Relaxed crystal structures

K2NiH6 (Fm-3m), relaxed in r2SCAN+rVV10:
{"group": "Fm-3m", "cell": {"a": 7.854}, "sites": [["K", "8c", 0.25, 0.25, 0.25], ["Ni", "4a", 0, 0, 0], ["H", "24e", 0.1906, 0, 0]]}

K2TiCl6 (I4/m), relaxed in r2SCAN+rVV10:
{"group": "I4/m", "cell": {"a": 6.789, "c": 9.885}, "sites": [["K", "4d", 0, 0.5, 0.25], ["Ti", "2a", 0, 0, 0], ["Cl", "4e", 0, 0, 0.2379], ["Cl", "8h", 0.2715, 0.2122, 0]]}

K2GeCl6 (I4/m), relaxed in r2SCAN+rVV10:
{"group": "I4/m", "cell": {"a": 6.813, "c": 9.678}, "sites": [["K", "4d", 0, 0.5, 0.25], ["Ge", "2a", 0, 0, 0], ["Cl", "4e", 0, 0, 0.2379], ["Cl", "8h", 0.2487, 0.2284, 0]]}

K2TiCl6 (I4/m), relaxed in r2SCAN:
{"group": "I4/m", "cell": {"a": 6.893, "c": 10.023}, "sites": [["K", "4d", 0, 0.5, 0.25], ["Ti", "2a", 0, 0, 0], ["Cl", "4e", 0, 0, 0.235], ["Cl", "8h", 0.2705, 0.2064, 0]]}
